Relaxed structures: amorphous Zr50Bi30Pb20 oxide

A learned potential made each cell by melting and quenching, and DFT then relaxed it at 0 K.

A cell of the glass, with its volume free (Bi12O64Pb8Zr19), relaxed in r2SCAN+rVV10:
103
Lattice="11.8789 0 0 0 11.8789 0 0 0 11.8789" pbc="T T T"
Bi 2.064 11.62 0.107
O 3.599 5.909 0.171
O 10.115 9.311 0.229
Bi 7.266 5.133 0.468
O 0.152 6.288 0.497
O 4.718 8.926 0.58
O 9.049 6.326 0.746
O 5.439 0.204 0.812
O 2.994 1.537 0.767
Pb 0.89 8.316 0.857
Pb 11.359 2.386 0.977
Zr 2.996 3.993 0.973
O 8.105 11.258 1.044
O 0.265 11.659 1.166
Zr 10.24 11.012 1.255
Zr 6.143 10.047 1.532
O 4.696 3.129 1.615
Zr 4.375 7.166 1.587
Bi 7.545 1.362 1.946
O 7.631 8.696 1.882
O 1.431 3.479 2.067
Zr 10.836 6.181 2.085
O 9.821 1.16 2.213
O 7.513 3.701 2.174
O 6.086 6.019 2.169
O 2.904 11.13 2.17
O 10.619 4.058 2.362
Zr 4.162 0.994 2.54
O 2.673 7.996 2.48
O 11.205 8.13 2.572
O 3.634 5.311 2.729
O 5.226 8.55 3.051
O 5.276 11.154 3.168
O 10.272 10.576 3.303
Zr 5.424 4.198 3.413
O 0.497 5.81 3.488
O 9.212 6.02 3.511
Bi 3.553 9.76 3.643
O 5.721 2.073 3.658
Zr 0.368 3.779 3.814
Bi 8.858 3.971 3.827
Pb 7.339 7.401 3.759
O 8.008 0.587 4.069
O 3.002 1.449 4.119
Zr 10.074 0.538 4.31
O 11.546 1.899 4.325
Pb 2.492 6.128 4.509
O 6.922 4.781 4.647
Bi 11.242 9.097 4.557
O 4.317 4.128 5.126
O 1.698 3.999 5.276
O 10.785 4.348 5.338
Bi 7.023 1.831 5.524
O 9.867 7.968 5.662
Zr 3.034 2.536 5.765
O 10.689 11.08 5.81
O 9.4 1.478 6.129
Bi 9.314 5.95 6.281
O 4.868 1.859 6.54
Pb 6.191 9.126 6.705
Bi 11.153 2.728 6.801
O 8.357 9.792 6.91
O 7.1 0.268 7.029
O 1.875 1.665 7.219
Pb 0.702 10.978 7.244
Bi 5.355 4.175 7.438
O 7.782 7.068 7.494
Zr 9.136 11.597 7.459
O 4.673 10.649 7.568
O 10.491 6.542 7.948
O 3.338 3.789 7.951
O 11.194 9.479 8.045
Zr 5.256 0.522 8.057
O 11.099 0.507 8.124
O 9.559 3.746 8.066
Zr 9.509 8.55 8.124
O 6.242 2.674 8.791
O 5.904 8.42 8.824
O 8.849 1.127 9.085
Zr 2.161 2.412 9.124
O 0.2 3.174 9.071
O 5.285 5.51 9.203
O 8.891 10.463 9.249
O 3.739 1.091 9.447
Zr 6.942 6.772 9.352
Zr 8.092 2.913 9.64
Bi 10.451 5.048 9.626
Pb 3.117 5.736 9.808
O 6.148 0.047 9.894
Zr 10.965 1.424 9.918
O 8.141 4.999 9.859
O 8.796 7.752 9.905
Pb 4.872 9.788 10.18
O 1.039 1.025 10.375
O 9.928 3.061 10.733
Zr 8.065 11.55 10.712
O 2.766 3.683 10.774
Bi 5.15 1.719 11.145
O 10.053 0.254 11.324
O 7.482 1.866 11.328
O 7.009 9.775 11.31
O 6.655 7.035 11.395
Zr 8.428 8.233 11.877

A cell of the glass, with its volume free (Bi12O63Pb7Zr19), relaxed in r2SCAN+rVV10:
101
Lattice="11.7945 0 0 0 11.7945 0 0 0 11.7945" pbc="T T T"
O 6.112 10.768 0.23
O 9.41 0.822 0.479
O 1.069 8.989 0.753
O 2.489 11.338 0.788
Zr 1.565 1.411 0.9
O 2.348 3.259 1.056
Zr 6.903 3.641 1.115
O 4.774 3.924 1.231
O 8.815 6.834 1.157
O 5.971 7.569 1.208
O 8.994 3.779 1.399
Pb 4.58 0.376 1.689
Zr 4.671 6.114 1.797
Bi 3.025 9.294 1.806
O 7.336 1.745 2.035
O 11.728 1.804 2.102
Zr 9.735 1.991 2.206
Bi 10.287 5.383 2.17
O 2.899 7.065 2.333
Bi 11.415 9.182 2.391
O 6.607 5.165 2.469
Zr 7.455 7.293 2.664
O 2.643 1.33 2.811
Zr 3.338 3.283 2.908
O 1.357 4.274 3.027
O 1.474 9.863 3.3
O 8.021 8.978 3.396
O 4.059 10.835 3.358
O 0.31 7.405 3.45
O 10.409 3.625 3.566
O 3.897 5.155 3.652
O 9.112 6.214 3.715
O 5.175 2.848 3.829
Zr 1.882 6.023 3.827
O 9.202 1.041 3.856
O 5.737 6.997 3.888
Bi 6.94 1.565 4.206
Zr 0.38 2.909 4.382
Zr 2.537 11.669 4.537
O 0.668 0.806 4.641
O 10.99 9.71 4.587
O 7.548 3.484 4.745
Zr 5.974 4.94 4.659
O 2.424 3.062 4.893
Pb 9.194 8.343 5.192
Pb 5.136 8.716 5.242
O 0.42 4.993 5.329
Zr 0.902 8.72 5.261
O 2.202 7.098 5.517
Pb 10.505 0.107 5.578
Pb 9.372 4.703 5.646
O 3.765 0.664 5.814
O 7.34 6.005 5.803
O 1.982 10.202 5.936
O 11.121 2.434 6.135
O 5.122 4.516 6.401
O 7.129 9.105 6.43
Bi 3.597 2.763 6.576
O 0.043 7.804 6.823
O 5.144 7.31 7.022
Zr 0.946 5.815 7.08
O 2.672 4.896 7.356
Zr 7.288 7.206 7.478
O 9.258 6.848 7.607
Zr 11.787 2.145 8.023
O 2.006 1.956 8.106
O 11.641 4.249 8.066
Zr 4.452 5.724 8.057
Pb 2.987 9.351 8.13
Bi 7.233 10.574 8.185
O 10.918 0.333 8.308
O 6.484 5.916 8.843
Bi 10.677 8.034 8.836
O 0.38 6.47 9.079
O 3.351 7.059 9.086
O 7.645 8.74 9.084
O 5.309 10.489 9.111
Bi 3.652 0.975 9.224
Pb 6.849 3.638 9.327
O 2.38 11.193 9.419
O 4.607 3.976 9.451
O 1.192 8.89 9.537
O 10.785 2.434 9.808
O 8.25 11.793 10.022
Bi 11.378 4.657 10.167
Zr 10.373 0.37 10.285
O 9.889 6.521 10.331
O 1.768 4.636 10.483
Bi 2.05 7.104 10.734
O 10.964 10.298 10.685
Bi 5.453 9.079 10.827
Zr 1.207 10.392 10.937
Bi 7.927 6.806 10.993
O 3.171 1.821 11.058
O 0.472 0.607 11.21
Zr 3.467 3.963 11.215
O 3.358 9.089 11.184
O 6.554 2.189 11.322
O 7.275 4.76 11.259
O 3.881 5.96 11.732
Zr 7.45 0.501 11.772

A cell of the glass, with its volume free (Bi10O61Pb8Zr19), relaxed in r2SCAN+rVV10:
98
Lattice="11.655 0 0 0 11.655 0 0 0 11.655" pbc="T T T"
O 11.415 5.164 0.009
O 6.328 7.284 0.13
Zr 1.509 8.754 0.109
O 11.237 9.821 0.37
O 3.829 8.614 0.509
O 8.534 9.163 0.621
Zr 7.831 11.357 0.62
O 5.269 3.552 0.669
O 2.631 4.346 0.765
O 6.103 10.112 0.896
Bi 4.186 6.415 0.979
O 7.836 1.695 1.174
O 9.594 7.003 1.242
Bi 9.586 4.83 1.382
Zr 1.059 5.715 1.422
O 2.021 10.432 1.417
Zr 4.053 10.646 1.546
Zr 3.642 2.679 1.572
Zr 7.591 7.609 1.833
O 0.537 7.786 1.822
Zr 10.339 8.865 1.938
O 4.666 0.823 2.082
O 9.315 11.138 2.053
Bi 0.33 0.115 2.302
O 1.954 1.782 2.33
O 7.913 5.718 2.632
O 11.407 5.175 2.871
O 2.683 6.288 2.856
O 5.891 7.612 2.94
O 8.626 8.782 3.283
O 4.01 9.702 3.332
O 11.256 9.928 3.471
O 4.033 3.036 3.551
O 6.721 10.88 3.595
Pb 2.03 8.334 3.837
Bi 5.972 1.227 3.91
Zr 8.858 10.883 3.999
O 1.495 0 4.167
O 10.583 0.681 4.158
Zr 2.524 1.842 4.341
O 9.66 3.607 4.322
Bi 5.616 8.996 4.443
O 1.468 3.546 4.551
Pb 7.916 4.995 4.706
Pb 3.177 5.249 4.795
Zr 11.477 4.742 4.883
O 8.102 0.97 4.977
O 4.26 0.678 5.174
O 1.064 6.259 5.318
O 3.931 7.624 5.366
Zr 9.762 2.019 5.516
Zr 0.024 11.012 5.494
O 9.769 5.971 5.577
Pb 10.894 7.847 5.644
O 9.777 10.268 5.733
O 2.114 1.569 6.366
O 11.388 3.518 6.643
O 11.137 0.865 6.761
O 1.432 10.235 6.792
Zr 3.454 0.04 7.044
O 8.792 2.52 7.193
Zr 3.961 7.914 7.322
O 4.192 9.831 7.308
Bi 7.83 7.214 7.465
Pb 6.497 2.804 7.673
Zr 0.918 2.365 7.799
O 7.691 5.166 7.844
O 10.975 7.909 7.853
O 5.063 0.703 8.036
O 5.725 7.231 7.976
O 2.252 7.574 8.238
Zr 0.872 9.12 8.471
Bi 9.636 0.464 8.603
O 2.492 0.762 8.784
Pb 9.467 3.98 8.802
O 2.01 3.705 8.938
O 11.159 10.633 9.076
O 11.142 1.854 9.232
O 7.788 2.66 9.529
Pb 0.454 5.987 9.451
O 8.086 7.466 9.516
O 5.063 3.029 9.677
Zr 4.512 0.965 9.979
Bi 6.642 5.836 10.118
O 1.93 9.827 10.073
O 0.157 8.005 10.315
Zr 3.386 3.945 10.393
Bi 9.781 9.122 10.389
O 4.288 5.733 10.469
Pb 1.121 0.286 10.571
O 8.907 11.28 10.606
Bi 5.377 9.184 10.785
O 6.302 0.781 10.923
O 4.069 10.974 11.072
O 3.196 1.995 11.241
Zr 6.904 2.734 11.432
O 7.972 4.605 11.424
O 2.144 6.801 11.649

A cell of the glass, with its volume free (Bi12O63Pb7Zr19), relaxed in r2SCAN+rVV10:
101
Lattice="11.6875 0 0 0 11.6875 0 0 0 11.6875" pbc="T T T"
O 0.091 0.302 0.24
O 9.116 0.681 0.33
O 10.618 3.064 0.332
O 1.317 4.772 0.721
Bi 3.756 9.193 0.71
O 0.116 7.15 0.862
Zr 0.167 9.079 0.878
O 6.413 11.638 0.87
O 4.241 4.112 1.021
O 1.938 10.287 1.208
Zr 8.196 10.478 1.186
O 3.109 6.991 1.267
O 6.026 6.386 1.481
O 3.223 1.164 1.563
Zr 2.344 3.195 1.572
Pb 7.335 3.693 1.633
O 9.898 9.369 1.602
O 6.973 9.003 1.736
Zr 10.643 1.518 1.774
Pb 11.051 5.097 1.841
Pb 8.194 7.143 2.013
Zr 5.102 0.505 2.381
O 0.635 2.656 2.483
Zr 4.409 5.866 2.484
O 4.379 10.155 2.626
O 6.066 2.226 2.826
O 8.869 11.422 2.841
O 9.255 2.496 2.881
O 0.399 9.143 2.991
O 11.438 0.085 3.072
O 3.113 4.094 3.33
Pb 1.835 11.088 3.424
O 5.75 4.717 3.739
O 0.613 5.525 3.702
Bi 5.917 9.016 3.819
Zr 10.304 10.05 3.78
O 4.471 7.284 3.896
O 6.295 11.4 3.941
O 4.105 1.169 4.242
Bi 8.193 1.145 4.304
O 8.84 8.71 4.298
Zr 4.777 3.125 4.447
Pb 1.205 7.553 4.462
Bi 1.486 3.97 4.892
O 9.577 11.4 5.394
O 11.147 9.049 5.453
Zr 5.245 0.191 5.8
O 5.199 9.77 5.821
O 5.979 2.234 5.916
O 3.52 3.987 5.857
Bi 6.047 5.947 5.983
Bi 9.831 4.011 6.142
O 10.143 6.289 6.246
Zr 9.469 8.184 6.194
O 7.233 7.763 6.312
O 1.334 5.557 6.381
O 7.879 4.57 6.693
O 8.86 2 6.755
Pb 3.116 8.863 6.776
O 4.351 6.931 7.043
O 6.901 11.393 7.025
O 3.774 0.317 7.073
Zr 9.025 11.642 7.378
Zr 6.501 9.284 7.48
O 8.6 9.557 7.589
Bi 6.948 2.947 7.736
O 5.458 4.605 7.718
Pb 0.939 0.693 7.756
Bi 3.324 5.248 7.798
Zr 11.686 6.169 7.845
O 10.843 4.252 7.962
O 10.765 7.994 8.127
O 1.675 7.513 8.152
O 4.659 9.548 8.434
O 1.864 10.326 8.353
O 10.737 10.977 8.367
Zr 3.967 11.369 9.02
O 6.909 8.111 9.144
Zr 0.64 9.003 9.109
O 8.593 0.783 9.29
O 5.627 0.709 9.493
O 2.352 0.841 9.543
O 11.329 1.518 9.512
O 0.405 5.958 9.851
Bi 8.905 8.406 9.882
O 3.447 5.633 10.287
Zr 10.309 0.017 10.396
Bi 0.163 3.411 10.353
O 6.378 5.066 10.522
Bi 4.747 3.772 10.673
O 11.062 9.707 10.686
Zr 7.137 0.813 10.761
O 8.32 10.306 10.793
Bi 5.956 7.03 10.949
O 1.706 8.5 10.904
O 3.726 10.952 11.057
Zr 1.832 6.429 11.288
O 1.948 2.489 11.394
O 6.632 2.571 11.451
O 8.055 7.187 11.476
Zr 2.112 0.458 11.551

A cell of the glass, with its volume free (Bi12O64Pb8Zr19), relaxed in r2SCAN+rVV10:
103
Lattice="12.1349 0 0 0 12.1349 0 0 0 12.1349" pbc="T T T"
O 3.328 4.314 0.551
Zr 4.62 2.877 0.691
O 2.731 7.22 0.663
Bi 0.641 6.672 0.839
Bi 11.503 10.633 0.926
Zr 4.553 11.858 0.998
O 9.822 9.238 1.068
O 0.78 8.898 1.189
O 9.455 11.884 1.402
O 3.591 10.114 1.47
Zr 7.969 10.437 1.642
O 6.349 11.563 1.747
O 4.017 1.338 2.043
Pb 9.256 7.207 2.033
Pb 6.872 5.022 2.253
Bi 4.456 7.839 2.267
O 5.281 3.552 2.611
O 7.551 8.706 2.653
O 0.957 5.837 2.752
Bi 10.083 0.367 3.379
O 8.279 3.649 3.369
O 2.835 8.364 3.435
O 11.529 10.872 3.4
Bi 3.259 3.852 3.469
O 3.701 5.945 3.5
Bi 1.655 10.19 3.47
O 8.664 10.996 3.811
Pb 6.79 1.957 3.924
O 5.319 7.814 4.244
Zr 1.808 6.733 4.279
O 8.434 6.811 4.387
O 6.403 5.251 4.483
O 0.66 8.449 4.538
Pb 10.538 8.915 4.557
Zr 7.16 8.407 4.803
Pb 11.624 3.323 4.999
O 10.56 5.236 5.019
O 1.392 4.782 5.116
Zr 8.384 4.866 5.104
O 8.738 1.07 5.236
O 6.363 10.317 5.15
O 4.077 4.041 5.429
Zr 4.966 6.141 5.532
O 2.014 10.722 5.515
Zr 7.941 11.392 5.842
O 7.013 3.125 5.926
O 2.976 6.676 6.069
O 8.558 9.412 6.213
O 9.67 3.406 6.436
O 11.227 10.033 6.424
O 6.368 0.445 6.541
O 6.43 7.384 6.453
O 10.578 7.429 6.688
Pb 1.503 0.43 6.835
Bi 1.026 9.147 6.835
Bi 4.783 11.102 6.762
O 3.637 0.785 7.101
Bi 5.223 3.022 7.129
Bi 2.041 4.899 7.131
Zr 10.676 5.482 7.1
O 8.576 5.615 7.058
Zr 8.424 2.06 7.204
O 0.031 3.796 7.22
O 5.437 5.217 7.464
O 8.856 0.031 7.647
O 0.63 6.401 7.707
Zr 9.825 8.935 7.77
Zr 7.017 6.381 8.212
O 1.671 10.799 8.194
O 6.903 2.671 8.548
O 11.655 8.946 8.79
O 5.67 10.684 8.754
O 9.422 2.312 9.085
O 10.84 5.283 9.225
O 9.023 7.438 9.156
O 11.595 0.138 9.311
O 8.869 9.952 9.345
Pb 11.53 2.992 9.435
O 6.27 7.77 9.377
O 7.591 5.048 9.719
Zr 0.21 7.029 9.656
Zr 0.46 10.601 9.829
Bi 9.41 12.108 9.756
Bi 5.359 0.595 9.853
O 1.464 8.541 10.359
Zr 5.945 9.428 10.385
Zr 7.718 3.064 10.474
O 7.301 0.999 10.632
Zr 9.305 5.763 10.598
O 1.35 5.805 10.734
Zr 9.307 8.781 11.034
O 10.868 10.211 11.036
Pb 3.581 5.901 11.089
O 10.899 7.254 11.081
O 4.332 8.594 11.201
O 5.088 11.142 11.266
O 9.338 3.918 11.367
O 1.593 10.982 11.461
O 4.262 1.314 11.631
O 7.549 9.704 11.784
O 6.333 3.432 11.933
Zr 2.554 9.242 11.937
O 8.473 7.041 11.951

A cell of the glass, with its volume free (Bi10O61Pb8Zr19), relaxed in r2SCAN+rVV10:
98
Lattice="11.8607 0 0 0 11.8607 0 0 0 11.8607" pbc="T T T"
O 10.64 1.354 0.036
Zr 5.451 3.365 0.102
O 7.805 6.712 0.088
O 6.143 9.509 0.23
O 10.122 5.144 0.254
O 0.758 7.317 0.581
Pb 1.775 11.801 0.582
O 9.048 10.503 0.706
O 3.69 4.121 0.86
O 4.067 8.04 1.048
Zr 8.192 5.034 1.218
O 6.49 2.071 1.391
O 0.504 10.162 1.53
O 0.429 3.54 1.671
O 6.234 4.653 1.687
Bi 2.036 8.505 1.747
O 3.807 10.933 1.797
O 8.958 3.236 1.866
Zr 4.8 0.892 1.973
Zr 10.773 2.114 1.964
Pb 11.732 5.796 2.131
O 7.984 8.662 2.054
Bi 5.362 9.442 2.214
O 3.032 1.699 2.316
Bi 4.524 5.862 2.328
O 9.207 0.729 2.363
O 6.515 11.411 2.408
Zr 2.27 3.538 2.562
O 2.094 5.656 2.648
O 0.241 0.841 2.703
Zr 8.5 10.687 2.735
O 8.8 5.882 2.973
Zr 7.691 1.901 3.068
O 5.914 7.051 3.734
Pb 0.449 10.747 3.659
O 5.579 1.721 3.844
O 4.015 4.259 3.796
Zr 7.746 7.577 3.835
O 10.166 10.398 3.933
O 10.485 2.865 4.064
O 7.793 3.403 4.406
O 7.928 0.276 4.54
O 1.54 3.305 4.497
O 7.845 9.497 4.534
Zr 9.407 4.625 4.698
Bi 11.84 1.731 5.269
Bi 5.556 3.497 5.275
O 11.289 5.331 5.312
Pb 5.875 11.695 5.28
O 8.65 6.561 5.368
Bi 2.423 4.902 5.591
Bi 11.142 7.656 5.698
Zr 9.189 10.729 5.805
O 10.179 0.494 6.221
O 1.297 7.806 6.297
O 5.937 1.705 6.596
O 3.749 3.548 6.589
O 9.176 4.436 6.755
O 10.596 9.612 6.807
O 11.735 2.76 7.052
O 7.738 8.302 7.299
O 7.69 11.233 7.283
Zr 11.227 4.596 7.432
Zr 8.337 6.386 7.423
O 1.321 5.236 7.608
O 10.585 6.765 7.56
Bi 8.006 1.526 7.698
Pb 0.176 10.888 7.988
O 6.623 5.599 8.12
Zr 1.524 7.232 8.209
Pb 4.392 2.101 8.433
Zr 7.182 9.649 8.645
O 1.155 9.115 8.944
O 3.298 6.928 9.042
O 6.53 1.756 9.254
O 5.513 10.515 9.342
O 10.849 4.464 9.409
O 9.235 0.825 9.482
O 8.699 6.232 9.463
O 0.407 6.885 9.925
O 4.694 3.895 9.994
O 6.688 8.048 9.983
Zr 6.701 5.901 10.084
O 8.457 10.096 10.101
O 11.518 10.712 10.353
Bi 3.149 5.274 10.521
Zr 10.411 6.216 10.477
Pb 9.47 2.974 10.578
Bi 4.547 8.612 10.736
Pb 6.432 0.161 10.886
Zr 0.386 8.794 10.859
Zr 9.859 11.531 10.993
O 4.909 6.296 11.129
O 7.234 4.206 11.192
O 10.198 8.185 11.172
O 2.205 9.434 11.601
O 4.607 1.417 11.796
Zr 8.142 8.707 11.755
